Relaxed structures from a DFT study of a Ge dangling bond (backed by two O and one Ge) near the interface of GeO2 on Ge(001) (model 2)

They can include metastable forms and reference structures, such as a clean host or a free molecule. Learned potentials proposed many of the starting structures, and made any amorphous part.

A reaction's end (FGe124H4O64, net moment 1 μB), relaxed in r2SCAN:
193
Lattice="11.3532 0 0 0 11.3532 0 -0.3471 0.6245 28.2975" pbc="T T T"
O 11.118 2.52 0.047
Ge 4.573 4.321 0.085
O 6.21 8.175 0.099
Ge 7.644 1.674 0.156
O 0.679 8.4 0.165
O 3.971 9.777 0.312
O 9.867 10.172 0.86
O 9.544 4.498 1.017
Ge 5.205 8.961 1.315
Ge 2.903 5.693 1.41
Ge 5.865 2.83 1.529
Ge 11.075 9.021 1.526
Ge 8.401 5.719 1.625
Ge 8.71 11.346 1.603
Ge 2.25 0.756 1.728
Ge 0.379 2.442 1.721
Ge 1.37 4.407 2.831
Ge 4.123 7.279 2.825
Ge 9.813 7.315 2.831
Ge 6.909 10.15 2.789
Ge 4.194 1.643 2.935
Ge 1.295 10.23 2.987
Ge 9.924 1.506 3.096
Ge 6.972 4.386 3.057
Ge 11.26 5.857 4.222
Ge 8.323 8.685 4.245
Ge 5.578 0.177 4.324
Ge 5.548 5.909 4.341
Ge 2.721 8.695 4.282
Ge 8.46 2.994 4.397
Ge 2.805 3.103 4.356
Ge 11.266 0.133 4.549
Ge 9.892 4.449 5.741
Ge 1.293 7.272 5.709
Ge 4.165 10.093 5.733
Ge 1.392 1.636 5.787
Ge 6.989 1.59 5.773
Ge 4.153 4.503 5.803
Ge 7.004 7.283 5.757
Ge 9.745 10.054 5.777
Ge 8.441 5.854 7.148
Ge 2.774 0.183 7.171
Ge 8.392 0.164 7.195
Ge -0.052 3.039 7.186
Ge 5.582 3.045 7.173
Ge 2.709 5.893 7.19
Ge 5.58 8.696 7.175
Ge 11.207 8.655 7.159
Ge 1.297 10.12 8.54
Ge 4.168 1.615 8.599
Ge 9.849 1.598 8.575
Ge 1.326 4.452 8.635
Ge 7.013 4.454 8.583
Ge 9.834 7.242 8.617
Ge 4.16 7.284 8.6
Ge 6.984 10.118 8.62
Ge 2.751 3.024 10.042
Ge 8.432 3.03 9.981
Ge 5.581 5.851 10.023
Ge 2.721 8.722 9.958
Ge 8.399 8.666 10.011
Ge -0.087 11.535 10.008
Ge 5.584 11.57 10.014
Ge -0.102 5.845 10.054
Ge 6.999 1.659 11.417
Ge 1.353 7.296 11.403
Ge 4.134 10.139 11.369
Ge 9.84 10.08 11.401
Ge 1.323 1.605 11.465
Ge 4.179 4.434 11.482
Ge 9.819 4.413 11.454
Ge 6.974 7.277 11.468
Ge 8.378 11.511 12.741
Ge -0.076 8.667 12.826
Ge 5.494 8.723 12.812
Ge 2.789 11.536 12.844
Ge -0.107 3.022 12.893
Ge 5.611 3.04 12.936
Ge 8.397 5.83 12.874
Ge 2.768 5.913 12.85
Ge 9.77 1.507 14.187
Ge 9.909 7.198 14.247
Ge 1.394 10.059 14.211
Ge 6.92 10.169 14.165
Ge 4.217 1.542 14.325
Ge 1.336 4.523 14.253
Ge 4.131 7.343 14.345
Ge 6.997 4.486 14.416
Ge 8.268 8.579 15.382
Ge 2.808 3.102 15.544
Ge -0.023 11.513 15.497
Ge 8.411 2.923 15.638
Ge -0.09 5.844 15.808
Ge 5.862 6.305 15.781
Ge 2.69 8.701 15.814
Ge 5.603 11.438 15.824
O 7.128 7.476 16.17
H 3.657 3.955 16.495
Ge 1.226 1.778 16.764
O 8.846 9.464 16.789
Ge 10.127 3.988 16.969
Ge 7.016 1.626 17.138
Ge 10.425 10.096 17.243
Ge 1.077 7.458 17.292
Ge 4.047 10.111 17.299
O 0.063 2.899 17.529
O 5.245 6.192 17.452
O 0.001 8.741 17.896
O 5.954 2.716 18.09
Ge 2.603 0.569 18.358
O 9.238 4.242 18.473
O 4.543 8.892 18.524
O 9.973 11.198 18.545
O 1.705 6.637 18.739
Ge 5.292 7.328 18.803
Ge 8.298 11.691 18.758
O 7.236 10.303 18.906
O 3.332 2.068 19.026
Ge 4.981 2.368 19.509
O 1.565 11.068 19.493
O 6.794 7.694 19.643
O 4.401 6.361 19.976
Ge 9.895 4.22 20.089
O 5.446 0.818 20.173
F 8.332 1.038 20.348
O 10.814 5.713 20.256
Ge 1.205 5.907 20.262
Ge 7.277 9.248 20.288
O 10.91 2.841 20.458
O 1.931 4.307 20.514
O 5.172 3.604 20.702
O 8.882 9.111 20.935
O 8.474 4.013 21.058
Ge 5.041 5.269 21.184
Ge 1.137 11.292 21.171
Ge 1.016 3.073 21.394
O 10.793 11.078 21.417
O 1.768 1.52 21.614
O 1.608 6.908 21.639
O 6.354 9.977 21.601
Ge 5.748 11.602 21.792
O 6.541 5.835 21.863
O 1.918 9.983 21.992
Ge 9.739 9.956 22.216
Ge 7.904 4.909 22.428
O 4.036 8.28 22.382
O 3.885 5.366 22.487
O 6.519 1.543 22.649
Ge 3.011 6.86 22.68
O 4.309 11.3 22.736
H 9.638 2.076 22.872
O 9.251 5.907 22.9
Ge 3.396 9.838 22.875
O 0.598 3.69 22.974
O 10.399 8.61 23.109
O 8.737 10.926 23.278
O 7.456 3.929 23.792
Ge 9.373 7.38 23.814
O 7.716 7.959 23.977
Ge 6.734 2.392 24.152
O 0.632 11.072 24.188
O 2.641 6.936 24.392
H 1.327 10.412 24.367
Ge 0.941 3.301 24.639
O 2.973 9.724 24.592
O 2.577 2.691 24.753
Ge 8.466 11.223 24.978
O 5.353 2.809 25.13
O 7.847 1.498 25.156
O 10.262 7.099 25.274
O -0.121 2.137 25.402
O 0.725 4.822 25.437
O 5.123 8.13 25.36
Ge 3.37 8.192 25.381
Ge 6.834 8.492 25.395
O 7.159 10.207 25.577
Ge 0.124 11.777 25.695
Ge 3.831 2.734 25.957
O 9.866 11.138 26.033
Ge 10.777 5.708 26.17
O 9.369 4.716 26.51
O 7.543 7.55 26.688
O 2.556 8.129 26.907
O 3.863 1.292 26.963
O 3.51 4.124 26.981
O 1.275 11.358 26.953
H 6.626 1.803 27.188
O 5.34 6.099 27.634
O 0.131 6.383 27.61
Ge 9.171 3.873 28.04
Ge 2.678 11.783 27.955
Ge 6.612 7.22 28.135
Ge 1.314 7.604 28.064

A reaction's end (FGe124H3O64), relaxed in r2SCAN:
192
Lattice="11.3532 0 0 0 11.3532 0 -0.3471 0.6245 28.2975" pbc="T T T"
O 11.111 2.524 0.059
Ge 4.565 4.324 0.094
O 6.201 8.179 0.11
Ge 7.637 1.677 0.166
O 0.661 8.392 0.173
O 3.966 9.784 0.322
O 9.858 10.173 0.87
O 9.537 4.503 1.025
Ge 5.197 8.964 1.327
Ge 2.895 5.694 1.422
Ge 5.857 2.832 1.538
Ge 11.065 9.021 1.536
Ge 8.392 5.722 1.635
Ge 8.702 11.348 1.614
Ge 2.242 0.759 1.74
Ge 0.371 2.444 1.733
Ge 1.363 4.408 2.844
Ge 4.115 7.282 2.837
Ge 9.804 7.316 2.843
Ge 6.902 10.152 2.801
Ge 4.187 1.645 2.946
Ge 1.288 10.23 2.995
Ge 9.916 1.507 3.107
Ge 6.964 4.388 3.067
Ge 11.252 5.859 4.234
Ge 5.57 0.179 4.335
Ge 2.713 8.696 4.293
Ge 8.315 8.687 4.258
Ge 8.452 2.995 4.408
Ge 2.798 3.104 4.368
Ge 5.54 5.911 4.352
Ge 11.258 0.134 4.559
Ge 1.285 7.274 5.721
Ge 4.157 10.095 5.744
Ge 1.384 1.636 5.797
Ge 6.982 1.592 5.785
Ge 4.146 4.505 5.815
Ge 9.884 4.45 5.753
Ge 6.996 7.284 5.768
Ge 9.739 10.056 5.789
Ge 2.766 0.184 7.183
Ge 8.384 0.165 7.206
Ge -0.06 3.04 7.196
Ge 5.574 3.047 7.185
Ge 2.702 5.894 7.202
Ge 8.434 5.855 7.159
Ge 5.573 8.697 7.186
Ge 11.199 8.656 7.171
Ge 4.16 1.616 8.611
Ge 9.842 1.599 8.587
Ge 1.318 4.453 8.646
Ge 7.005 4.455 8.596
Ge 9.826 7.242 8.629
Ge 4.152 7.285 8.612
Ge 1.29 10.121 8.553
Ge 6.977 10.119 8.632
Ge 8.425 3.031 9.992
Ge 5.573 5.852 10.035
Ge 2.714 8.722 9.971
Ge 8.392 8.667 10.023
Ge -0.094 11.536 10.02
Ge 5.576 11.57 10.026
Ge 2.744 3.025 10.054
Ge -0.109 5.845 10.065
Ge 6.991 1.659 11.428
Ge 1.345 7.296 11.414
Ge 4.128 10.139 11.383
Ge 9.833 10.081 11.413
Ge 1.316 1.605 11.477
Ge 4.171 4.434 11.494
Ge 9.811 4.413 11.467
Ge 6.967 7.278 11.48
Ge -0.083 8.667 12.838
Ge 5.488 8.723 12.827
Ge 8.371 11.513 12.752
Ge -0.114 3.023 12.906
Ge 5.603 3.04 12.947
Ge 8.39 5.83 12.886
Ge 2.76 5.912 12.863
Ge 2.781 11.536 12.857
Ge 9.762 1.507 14.199
Ge 1.386 10.057 14.224
Ge 6.915 10.17 14.178
Ge 4.21 1.542 14.337
Ge 1.328 4.524 14.267
Ge 9.903 7.198 14.259
Ge 6.988 4.487 14.427
Ge 4.124 7.342 14.357
Ge 8.263 8.579 15.395
Ge -0.033 11.509 15.509
Ge 8.403 2.925 15.649
Ge 2.8 3.1 15.557
Ge -0.098 5.844 15.823
Ge 5.854 6.305 15.794
Ge 2.682 8.699 15.827
Ge 5.598 11.439 15.836
O 7.119 7.477 16.179
H 3.647 3.953 16.509
Ge 1.216 1.776 16.774
O 8.841 9.453 16.809
Ge 10.116 3.989 16.983
Ge 7.011 1.627 17.148
Ge 1.073 7.455 17.31
Ge 4.041 10.11 17.308
Ge 10.419 10.091 17.258
O 0.055 2.9 17.535
O 5.242 6.193 17.467
O -0.001 8.74 17.914
O 5.952 2.715 18.104
Ge 2.598 0.567 18.365
O 9.231 4.239 18.491
O 4.536 8.893 18.535
O 9.968 11.196 18.558
O 1.699 6.629 18.756
Ge 5.288 7.332 18.817
Ge 8.295 11.694 18.768
O 7.227 10.309 18.919
O 3.327 2.07 19.026
Ge 4.973 2.367 19.52
O 1.569 11.056 19.501
O 6.789 7.701 19.657
O 4.398 6.365 19.991
Ge 9.899 4.205 20.104
O 5.43 0.818 20.189
O 10.814 5.699 20.276
Ge 1.205 5.901 20.282
Ge 7.271 9.255 20.302
F 8.325 1.043 20.357
O 10.92 2.824 20.446
O 1.934 4.304 20.546
O 5.163 3.604 20.712
O 8.877 9.123 20.949
O 8.496 3.987 21.096
Ge 5.042 5.269 21.194
Ge 1.141 11.286 21.178
Ge 1.013 3.057 21.401
O 10.797 11.083 21.425
O 1.782 1.512 21.613
O 6.351 9.984 21.617
O 1.61 6.904 21.655
Ge 5.741 11.608 21.809
O 6.552 5.83 21.855
O 1.917 9.979 22.006
Ge 9.735 9.971 22.228
Ge 7.909 4.909 22.441
O 4.038 8.283 22.399
O 3.896 5.371 22.505
O 6.511 1.552 22.661
Ge 3.015 6.861 22.695
O 4.307 11.301 22.759
O 9.248 5.917 22.912
Ge 3.394 9.84 22.892
O 0.544 3.64 22.98
O 10.389 8.624 23.126
O 8.747 10.96 23.286
O 7.455 3.934 23.806
Ge 9.364 7.391 23.826
O 7.707 7.969 23.986
Ge 6.725 2.399 24.165
O 0.629 11.083 24.203
O 2.64 6.936 24.407
H 1.321 10.419 24.379
Ge 0.922 3.295 24.646
O 2.964 9.724 24.607
O 2.566 2.705 24.753
Ge 8.46 11.232 24.987
O 5.343 2.814 25.142
O 7.846 1.509 25.164
O 10.249 7.108 25.29
O -0.13 2.136 25.43
O 0.706 4.829 25.418
O 5.116 8.136 25.376
Ge 3.364 8.194 25.397
Ge 6.826 8.501 25.406
O 7.149 10.217 25.578
Ge 0.115 11.775 25.714
Ge 3.817 2.741 25.962
O 9.856 11.135 26.046
Ge 10.768 5.711 26.173
O 9.362 4.718 26.518
O 7.536 7.56 26.699
O 2.55 8.131 26.923
O 3.845 1.296 26.964
O 3.497 4.129 26.99
O 1.263 11.351 26.973
H 6.619 1.806 27.198
O 5.333 6.101 27.642
O 0.134 6.372 27.613
Ge 9.164 3.877 28.049
Ge 2.669 11.787 27.965
Ge 6.604 7.224 28.144
Ge 1.304 7.602 28.076

A reaction's end (FGe124H4O64, net moment 1 μB), relaxed in HSE06:
193
Lattice="11.3532 0 0 0 11.3532 0 -0.3471 0.6245 28.2975" pbc="T T T"
O 11.138 2.513 0.098
Ge 4.579 4.34 0.143
Ge 7.669 1.688 0.205
O 6.246 8.168 0.154
O 0.694 8.411 0.186
O 4.023 9.809 0.365
O 9.875 10.176 0.908
O 9.57 4.515 1.036
Ge 2.92 5.75 1.397
Ge 5.248 8.974 1.355
Ge 11.095 9.031 1.544
Ge 5.886 2.846 1.567
Ge 8.426 5.726 1.647
Ge 8.735 11.358 1.645
Ge 2.279 0.77 1.775
Ge 0.412 2.453 1.762
Ge 1.396 4.443 2.828
Ge 4.144 7.302 2.848
Ge 9.832 7.329 2.849
Ge 6.933 10.166 2.823
Ge 4.222 1.66 2.972
Ge 1.312 10.237 3.011
Ge 9.951 1.517 3.132
Ge 6.997 4.4 3.086
Ge 11.279 5.869 4.234
Ge 2.738 8.707 4.304
Ge 8.344 8.696 4.266
Ge 5.597 0.188 4.353
Ge 8.481 3.003 4.422
Ge 2.826 3.133 4.362
Ge 5.564 5.922 4.359
Ge 11.289 0.139 4.577
Ge 1.31 7.28 5.721
Ge 7.01 1.599 5.792
Ge 1.417 1.654 5.794
Ge 4.173 4.517 5.821
Ge 9.915 4.46 5.754
Ge 7.022 7.293 5.772
Ge 4.181 10.101 5.752
Ge 9.762 10.06 5.797
Ge 2.792 0.195 7.182
Ge 8.407 0.17 7.209
Ge -0.034 3.047 7.196
Ge 5.597 3.051 7.185
Ge 2.723 5.902 7.202
Ge 8.459 5.858 7.157
Ge 5.597 8.703 7.188
Ge 11.223 8.659 7.171
Ge 1.311 10.128 8.544
Ge 4.187 1.62 8.61
Ge 9.864 1.605 8.581
Ge 1.343 4.458 8.643
Ge 7.03 4.457 8.589
Ge 9.85 7.244 8.625
Ge 4.175 7.29 8.607
Ge 6.999 10.124 8.63
Ge 2.765 3.025 10.045
Ge 8.446 3.031 9.987
Ge 5.593 5.851 10.021
Ge 2.734 8.726 9.96
Ge 8.411 8.666 10.012
Ge -0.078 11.537 10.008
Ge 5.6 11.573 10.026
Ge -0.087 5.848 10.061
Ge 7.017 1.658 11.429
Ge 1.369 7.298 11.407
Ge 4.143 10.141 11.371
Ge 9.852 10.077 11.397
Ge 1.33 1.605 11.457
Ge 4.196 4.43 11.478
Ge 9.832 4.415 11.456
Ge 6.982 7.277 11.461
Ge 8.396 11.501 12.746
Ge 2.784 5.904 12.845
Ge -0.063 8.671 12.821
Ge 5.5 8.717 12.806
Ge 2.789 11.536 12.836
Ge -0.096 3.017 12.887
Ge 5.62 3.037 12.936
Ge 8.402 5.831 12.862
Ge 9.799 1.494 14.182
Ge 1.35 4.513 14.243
Ge 9.914 7.201 14.227
Ge 1.397 10.066 14.211
Ge 6.921 10.159 14.16
Ge 4.213 1.54 14.313
Ge 4.144 7.331 14.339
Ge 7.011 4.481 14.403
Ge 8.275 8.572 15.376
Ge -0.004 11.513 15.526
Ge 8.405 2.889 15.609
Ge 2.817 3.097 15.552
Ge -0.093 5.828 15.77
Ge 5.878 6.29 15.768
Ge 2.676 8.676 15.794
Ge 5.589 11.433 15.797
O 7.156 7.44 16.134
H 3.681 3.96 16.482
Ge 1.251 1.783 16.815
O 8.836 9.446 16.785
Ge 10.136 3.96 16.913
Ge 7.02 1.585 17.128
Ge 10.397 10.089 17.247
Ge 1.049 7.444 17.26
Ge 4.027 10.097 17.257
O 5.271 6.202 17.439
O 0.074 2.911 17.542
O -0.02 8.722 17.854
O 5.887 2.672 18.017
Ge 2.61 0.519 18.414
O 9.21 4.271 18.374
O 4.609 8.913 18.469
O 10.003 11.223 18.521
O 1.653 6.627 18.719
Ge 5.315 7.342 18.777
Ge 8.381 0.495 18.925
O 7.353 10.393 19.012
O 3.458 1.82 19.282
Ge 5.086 2.367 19.535
O 1.503 11.014 19.491
O 6.803 7.719 19.628
O 4.406 6.403 19.947
Ge 9.742 4.338 20.02
O 10.69 5.797 20.178
Ge 1.079 5.917 20.212
O 5.963 1.091 20.344
Ge 7.291 9.252 20.306
O 1.729 4.286 20.445
O 10.655 2.955 20.593
O 5.148 3.684 20.645
O 8.228 4.307 20.838
O 8.85 9.03 21.024
Ge 0.973 11.275 21.124
Ge 4.958 5.312 21.183
Ge 0.844 3.105 21.404
O 10.611 11.118 21.472
H 9.421 1.086 21.611
F 8.549 1.435 21.616
O 1.517 1.518 21.567
O 1.44 6.857 21.633
O 6.359 9.951 21.629
Ge 5.655 11.53 21.784
O 3.955 11.175 21.934
O 1.588 9.926 22.022
O 6.36 5.858 22.059
O 3.848 8.236 22.195
Ge 9.71 9.846 22.306
Ge 7.763 4.895 22.396
O 3.706 5.338 22.393
Ge 2.866 6.834 22.629
Ge 3.202 9.79 22.63
O 0.596 3.683 23.023
O 9.122 5.788 23.009
O 10.396 8.467 23.099
O 5.97 1.036 23.245
O 8.79 10.792 23.439
O 7.397 3.629 23.506
Ge 9.331 7.295 23.847
O 7.718 7.968 24.016
Ge 6.65 2.271 24.247
O 2.611 7.014 24.346
O 0.612 11.006 24.299
O 3.078 9.802 24.399
H 1.419 10.482 24.425
Ge 0.992 3.296 24.671
O 2.645 2.739 24.781
Ge 8.479 11.201 25.097
O 7.884 1.488 25.194
O 5.433 2.937 25.309
O 10.237 7.041 25.291
O 5.111 8.167 25.346
Ge 3.37 8.288 25.283
O -0.045 2.125 25.437
Ge 6.826 8.492 25.426
O 0.761 4.815 25.458
O 7.191 10.18 25.701
Ge 0.146 11.773 25.78
Ge 3.86 2.777 26.026
O 9.883 11.182 26.142
Ge 10.816 5.691 26.198
O 9.425 4.693 26.555
O 7.51 7.511 26.693
O 2.498 8.286 26.783
O 3.876 1.312 26.99
O 1.319 11.384 27.016
O 3.483 4.126 27.073
H 6.66 1.806 27.238
O 0.201 6.42 27.588
O 5.341 6.107 27.685
Ge 1.361 7.672 28.007
Ge 2.723 11.802 28.008
Ge 9.203 3.872 28.087
Ge 6.623 7.213 28.166

A reaction's end (FGe124H4O64, net moment 1 μB), relaxed in HSE06:
193
Lattice="11.3532 0 0 0 11.3532 0 -0.3471 0.6245 28.2975" pbc="T T T"
O 11.116 2.519 0.083
Ge 4.579 4.324 0.106
Ge 7.652 1.681 0.179
O 6.228 8.179 0.151
O 0.674 8.375 0.196
O 3.987 9.803 0.345
O 9.852 10.16 0.891
O 9.541 4.506 1.035
Ge 5.207 8.968 1.341
Ge 2.901 5.694 1.414
Ge 5.869 2.832 1.548
Ge 11.068 9.018 1.54
Ge 8.403 5.724 1.641
Ge 8.706 11.342 1.62
Ge 0.382 2.439 1.749
Ge 2.251 0.757 1.754
Ge 1.371 4.411 2.843
Ge 4.115 7.283 2.836
Ge 9.81 7.319 2.85
Ge 6.903 10.156 2.809
Ge 4.197 1.648 2.953
Ge 1.288 10.228 3
Ge 9.919 1.503 3.114
Ge 6.971 4.393 3.072
Ge 11.259 5.859 4.233
Ge 5.575 0.182 4.341
Ge 5.541 5.914 4.349
Ge 2.714 8.695 4.293
Ge 8.318 8.69 4.258
Ge 8.457 2.995 4.408
Ge 2.805 3.107 4.365
Ge 11.263 0.131 4.564
Ge 9.891 4.45 5.748
Ge 1.289 7.273 5.719
Ge 4.16 10.093 5.74
Ge 1.391 1.637 5.791
Ge 6.987 1.593 5.784
Ge 4.152 4.507 5.812
Ge 7 7.285 5.764
Ge 9.739 10.053 5.789
Ge 2.771 0.183 7.176
Ge 8.388 0.165 7.203
Ge -0.055 3.039 7.188
Ge 5.578 3.047 7.179
Ge 2.705 5.894 7.197
Ge 8.438 5.854 7.151
Ge 5.577 8.697 7.18
Ge 11.202 8.654 7.165
Ge 1.292 10.121 8.541
Ge 4.164 1.616 8.601
Ge 9.847 1.599 8.577
Ge 1.323 4.451 8.637
Ge 7.01 4.455 8.585
Ge 9.829 7.241 8.621
Ge 4.157 7.285 8.602
Ge 6.979 10.118 8.623
Ge 2.747 3.023 10.042
Ge 8.429 3.03 9.979
Ge 5.577 5.85 10.021
Ge 2.717 8.722 9.954
Ge 8.393 8.665 10.011
Ge -0.091 11.536 10.007
Ge 5.579 11.57 10.014
Ge -0.106 5.843 10.053
Ge 6.994 1.659 11.414
Ge 1.352 7.294 11.397
Ge 4.128 10.138 11.364
Ge 9.835 10.08 11.396
Ge 1.317 1.604 11.461
Ge 4.176 4.432 11.477
Ge 9.814 4.412 11.451
Ge 6.968 7.276 11.465
Ge 8.372 11.51 12.735
Ge 2.767 5.91 12.845
Ge -0.078 8.666 12.812
Ge 5.484 8.719 12.806
Ge 2.784 11.534 12.836
Ge -0.112 3.021 12.887
Ge 5.605 3.037 12.93
Ge 8.392 5.828 12.867
Ge 9.765 1.507 14.178
Ge 1.333 4.52 14.243
Ge 9.908 7.199 14.23
Ge 1.389 10.054 14.198
Ge 6.911 10.165 14.154
Ge 4.21 1.539 14.314
Ge 4.127 7.338 14.341
Ge 6.989 4.484 14.405
Ge 8.265 8.575 15.363
Ge 2.801 3.097 15.537
Ge -0.029 11.508 15.481
Ge 8.404 2.924 15.628
Ge -0.095 5.842 15.787
Ge 5.864 6.3 15.768
Ge 2.675 8.692 15.802
Ge 5.592 11.435 15.807
O 7.148 7.448 16.13
H 3.652 3.951 16.487
Ge 1.214 1.774 16.752
O 8.84 9.467 16.76
Ge 10.122 3.993 16.953
Ge 7.009 1.617 17.12
Ge 10.413 10.09 17.22
Ge 1.062 7.451 17.282
Ge 4.033 10.109 17.274
O 5.268 6.199 17.44
O 0.05 2.898 17.498
O -0.016 8.736 17.859
O 5.954 2.694 18.082
Ge 2.592 0.559 18.342
O 9.253 4.29 18.453
O 4.555 8.887 18.475
O 9.965 11.201 18.508
O 1.665 6.631 18.734
Ge 8.301 11.695 18.735
Ge 5.297 7.333 18.787
O 7.248 10.314 18.919
O 3.34 2.046 18.994
Ge 4.975 2.362 19.494
O 1.575 11.051 19.485
O 6.784 7.712 19.636
O 4.41 6.368 19.954
Ge 9.872 4.252 20.079
O 5.436 0.832 20.186
F 8.344 1.092 20.294
O 10.793 5.731 20.276
Ge 1.179 5.919 20.265
Ge 7.274 9.254 20.29
O 10.879 2.876 20.454
O 1.889 4.319 20.52
O 5.146 3.616 20.664
O 8.867 9.116 20.948
O 8.449 4.047 21.035
Ge 5.024 5.271 21.162
Ge 1.125 11.284 21.15
Ge 0.984 3.076 21.387
O 10.791 11.053 21.421
O 1.728 1.521 21.571
O 1.606 6.913 21.633
O 6.35 9.988 21.591
Ge 5.727 11.6 21.794
O 6.513 5.821 21.863
O 1.906 9.994 21.989
Ge 9.736 9.942 22.226
Ge 7.878 4.907 22.421
O 4.012 8.282 22.382
O 3.867 5.372 22.456
O 6.497 1.516 22.675
Ge 3.002 6.859 22.675
O 4.29 11.286 22.723
H 9.608 2.075 22.843
O 9.214 5.901 22.909
Ge 3.374 9.835 22.872
O 0.586 3.651 22.98
O 10.374 8.585 23.108
O 8.758 10.907 23.305
O 7.436 3.912 23.77
Ge 9.35 7.367 23.82
O 7.701 7.947 24
Ge 6.724 2.382 24.159
O 0.647 11.046 24.242
O 2.659 6.93 24.389
H 1.365 10.415 24.424
Ge 0.942 3.295 24.643
O 2.967 9.709 24.585
O 2.586 2.725 24.764
Ge 8.467 11.221 24.992
O 5.352 2.79 25.143
O 7.837 1.488 25.154
O 10.23 7.076 25.277
O -0.09 2.126 25.422
O 0.7 4.818 25.417
Ge 3.366 8.187 25.382
O 5.114 8.15 25.385
Ge 6.826 8.492 25.411
O 7.171 10.198 25.584
Ge 0.128 11.771 25.728
Ge 3.832 2.744 25.968
O 9.863 11.153 26.045
Ge 10.769 5.701 26.172
O 9.378 4.706 26.542
O 7.526 7.56 26.707
O 2.538 8.131 26.898
O 3.835 1.307 26.973
O 3.537 4.128 26.998
O 1.265 11.371 26.999
H 6.641 1.819 27.202
O 0.144 6.381 27.593
O 5.343 6.112 27.681
Ge 2.68 11.788 27.979
Ge 9.18 3.877 28.073
Ge 1.311 7.6 28.062
Ge 6.615 7.23 28.158
